Relaxed surfaces of Pd3Au13 (C2/m)

Miller indices refer to the conventional cell with roughly a = 9.1 Å, b = 4.1 Å, c = 14.7 Å, beta = 97.1°. A slab's termination, or an adsorbate's site, needn't be the most stable one. Unless it was free, the lattice is the bulk crystal's, which may come from another functional.

A (311) slab (52 Au and 12 Pd atoms), relaxed in RPBE:
64
Lattice="7.7801 0 0 2.5239 15.3865 0 0 0 21.5186" pbc="T T F"
Au 1.727 0.238 7.101
Au 6.746 1.202 7.088
Au 3.997 2.194 7.088
Au 1.246 3.158 7.116
Au 6.26 4.104 7.117
Au 8.536 6.027 7.13
Au 3.007 7.939 7.143
Au 9.78 13.698 7.138
Au 6.994 14.667 7.123
Pd 3.502 5.062 7.231
Au 5.758 6.997 7.152
Au 5.285 9.867 7.153
Au 2.504 10.84 7.172
Au 7.525 11.771 7.155
Pd 8.037 8.9 7.253
Pd 4.774 12.747 7.262
Au 0.61 1.587 9.544
Pd 7.901 4.457 9.533
Au 3.371 0.599 9.559
Au 5.64 2.552 9.563
Au 2.881 3.503 9.553
Au 5.149 5.409 9.558
Au 2.38 6.383 9.568
Au 7.414 7.325 9.568
Pd 4.653 8.289 9.552
Au 1.901 9.243 9.582
Au 6.916 10.208 9.589
Au 4.165 11.157 9.587
Pd 9.185 12.124 9.566
Au 6.423 13.067 9.586
Au 3.641 14.039 9.567
Au 8.669 15.004 9.567
Au 7.271 2.906 11.933
Au 1.749 4.816 11.931
Au 6.778 5.765 11.929
Au 4.013 6.73 11.937
Au 5.025 0.97 11.951
Au 2.273 1.934 11.951
Pd 4.509 3.849 11.952
Pd 1.261 7.684 11.966
Au 6.28 8.648 11.95
Au 3.534 9.59 11.951
Au 8.546 10.564 11.961
Pd 5.793 11.516 11.986
Au 3.033 12.47 11.966
Au 8.054 13.422 11.956
Au 5.304 14.386 11.975
Au 2.543 15.375 11.96
Pd 1.14 3.226 14.256
Au 3.41 5.133 14.347
Pd 5.657 7.073 14.265
Pd 2.412 10.911 14.288
Au 1.664 0.349 14.418
Au 6.7 1.306 14.396
Au 3.914 2.275 14.38
Au 6.169 4.202 14.363
Au 8.41 6.106 14.366
Au 2.907 8.034 14.375
Au 7.936 8.976 14.367
Au 5.159 9.946 14.389
Au 7.434 11.869 14.402
Au 4.668 12.815 14.403
Au 9.697 13.779 14.431
Au 6.949 14.771 14.43

A (311) slab with H added as an adsorbate (52 Au, 1 H and 12 Pd atoms), relaxed in RPBE with the first 32 atoms held:
65
Lattice="7.7801 0 0 2.5239 15.3865 0 0 0 21.5186" pbc="T T F"
Au 6.746 1.202 5.838
Au 3.997 2.194 5.838
Au 1.727 0.238 5.851
Au 1.246 3.158 5.866
Au 6.26 4.104 5.867
Au 8.536 6.027 5.88
Au 5.758 6.997 5.902
Au 3.007 7.939 5.893
Au 5.285 9.867 5.903
Au 2.504 10.84 5.922
Au 7.525 11.771 5.905
Au 9.78 13.698 5.888
Au 6.994 14.667 5.873
Pd 3.502 5.062 5.981
Pd 8.037 8.9 6.003
Pd 4.774 12.747 6.012
Au 3.371 0.599 8.309
Au 0.61 1.587 8.294
Au 5.64 2.552 8.313
Au 2.881 3.503 8.303
Pd 7.901 4.457 8.283
Au 5.149 5.409 8.308
Au 2.38 6.383 8.318
Au 7.414 7.325 8.318
Pd 4.653 8.289 8.302
Au 1.901 9.243 8.332
Au 6.916 10.208 8.339
Au 4.165 11.157 8.337
Pd 9.185 12.124 8.316
Au 6.423 13.067 8.336
Au 3.641 14.039 8.317
Au 8.669 15.004 8.317
Au 0.022 0.001 10.714
Au 5.027 0.978 10.702
Au 2.274 1.941 10.699
Au 7.268 2.916 10.68
Pd 4.5 3.857 10.71
Au 1.758 4.831 10.691
Au 6.773 5.772 10.683
Au 4.008 6.738 10.676
Pd 9.035 7.7 10.725
Au 6.276 8.65 10.707
Au 3.527 9.594 10.714
Au 8.541 10.577 10.708
Pd 5.789 11.525 10.737
Au 3.034 12.481 10.715
Au 8.056 13.434 10.708
Au 5.309 14.395 10.725
Pd 1.162 3.237 12.993
Pd 2.404 10.928 13.033
Au 3.913 2.278 13.133
Au 6.184 4.186 13.119
Au 8.373 6.115 13.107
Pd 5.619 7.088 13.066
Au 7.947 8.994 13.108
Au 5.176 9.986 13.132
Au 1.668 0.353 13.168
Au 6.704 1.315 13.15
Au 3.402 5.115 13.162
Au 2.884 8.074 13.195
Au 7.439 11.893 13.158
Au 4.668 12.834 13.155
Au 9.702 13.792 13.188
Au 6.956 14.786 13.191
H 4.088 6.766 13.898

A (311) slab with H added as an adsorbate (52 Au, 1 H and 12 Pd atoms), relaxed in RPBE with the first 32 atoms held:
65
Lattice="7.7801 0 0 2.5239 15.3865 0 0 0 21.5186" pbc="T T F"
Au 6.746 1.202 5.838
Au 3.997 2.194 5.838
Au 1.727 0.238 5.851
Au 1.246 3.158 5.866
Au 6.26 4.104 5.867
Au 8.536 6.027 5.88
Au 5.758 6.997 5.902
Au 3.007 7.939 5.893
Au 5.285 9.867 5.903
Au 2.504 10.84 5.922
Au 7.525 11.771 5.905
Au 9.78 13.698 5.888
Au 6.994 14.667 5.873
Pd 3.502 5.062 5.981
Pd 8.037 8.9 6.003
Pd 4.774 12.747 6.012
Au 3.371 0.599 8.309
Au 0.61 1.587 8.294
Au 5.64 2.552 8.313
Au 2.881 3.503 8.303
Pd 7.901 4.457 8.283
Au 5.149 5.409 8.308
Au 2.38 6.383 8.318
Au 7.414 7.325 8.318
Pd 4.653 8.289 8.302
Au 1.901 9.243 8.332
Au 6.916 10.208 8.339
Au 4.165 11.157 8.337
Pd 9.185 12.124 8.316
Au 6.423 13.067 8.336
Au 3.641 14.039 8.317
Au 8.669 15.004 8.317
Au 0.024 0 10.712
Au 5.03 0.976 10.701
Au 2.277 1.941 10.703
Au 7.272 2.911 10.678
Pd 4.51 3.86 10.703
Au 1.75 4.826 10.677
Au 6.773 5.773 10.689
Au 4.013 6.739 10.688
Pd 9.041 7.695 10.728
Au 6.273 8.648 10.698
Au 3.53 9.598 10.706
Au 8.538 10.571 10.705
Pd 5.784 11.519 10.746
Au 3.036 12.482 10.709
Au 8.059 13.43 10.705
Au 5.313 14.397 10.722
Pd 1.144 3.23 12.997
Pd 2.4 10.943 13.013
Au 3.925 2.273 13.133
Au 6.177 4.201 13.113
Au 3.408 5.109 13.09
Au 8.396 6.1 13.112
Pd 5.648 7.082 13.069
Au 7.954 8.988 13.107
Au 7.44 11.9 13.149
Au 4.676 12.838 13.148
Au 1.672 0.356 13.167
Au 6.709 1.317 13.153
Au 2.855 8.005 13.16
Au 5.199 10.009 13.171
Au 9.71 13.799 13.184
Au 6.963 14.79 13.187
H 4.604 8.318 13.834

A (311) slab with O2H added as an adsorbate (52 Au, 1 H, 2 O and 12 Pd atoms), relaxed in RPBE with the first 32 atoms held:
67
Lattice="7.7801 0 0 2.5239 15.3865 0 0 0 21.5186" pbc="T T F"
Au 6.746 1.202 5.838
Au 3.997 2.194 5.838
Au 1.727 0.238 5.851
Au 1.246 3.158 5.866
Au 6.26 4.104 5.867
Au 8.536 6.027 5.88
Au 5.758 6.997 5.902
Au 3.007 7.939 5.893
Au 5.285 9.867 5.903
Au 2.504 10.84 5.922
Au 7.525 11.771 5.905
Au 9.78 13.698 5.888
Au 6.994 14.667 5.873
Pd 3.502 5.062 5.981
Pd 8.037 8.9 6.003
Pd 4.774 12.747 6.012
Au 3.371 0.599 8.309
Au 0.61 1.587 8.294
Au 5.64 2.552 8.313
Au 2.881 3.503 8.303
Pd 7.901 4.457 8.283
Au 5.149 5.409 8.308
Au 2.38 6.383 8.318
Au 7.414 7.325 8.318
Pd 4.653 8.289 8.302
Au 1.901 9.243 8.332
Au 6.916 10.208 8.339
Au 4.165 11.157 8.337
Pd 9.185 12.124 8.316
Au 6.423 13.067 8.336
Au 3.641 14.039 8.317
Au 8.669 15.004 8.317
Au 5.025 0.977 10.702
Au 2.273 1.936 10.699
Au 7.268 2.913 10.676
Pd 4.506 3.856 10.693
Au 1.744 4.823 10.664
Au 6.759 5.78 10.701
Au 4.034 6.743 10.716
Pd 9.037 7.688 10.704
Au 6.266 8.631 10.723
Au 3.531 9.601 10.695
Au 8.537 10.572 10.7
Pd 5.792 11.521 10.731
Au 3.035 12.483 10.71
Au 8.057 13.433 10.705
Au 5.309 14.397 10.724
Au 2.544 15.383 10.712
Pd 1.138 3.224 12.99
Pd 2.401 10.937 13.023
Au 3.912 2.27 13.134
Au 6.159 4.184 13.101
Au 3.389 5.111 13.074
Au 8.421 6.103 13.086
Au 2.879 8.05 13.097
Au 7.945 9.006 13.092
Au 5.154 9.983 13.115
Au 7.435 11.893 13.147
Au 4.667 12.833 13.147
Au 1.667 0.352 13.169
Au 6.705 1.312 13.15
Pd 5.64 7.086 13.201
Au 9.697 13.797 13.183
Au 6.952 14.782 13.186
O 5.902 7.137 15.221
O 4.69 7.16 15.976
H 4.569 6.212 16.193
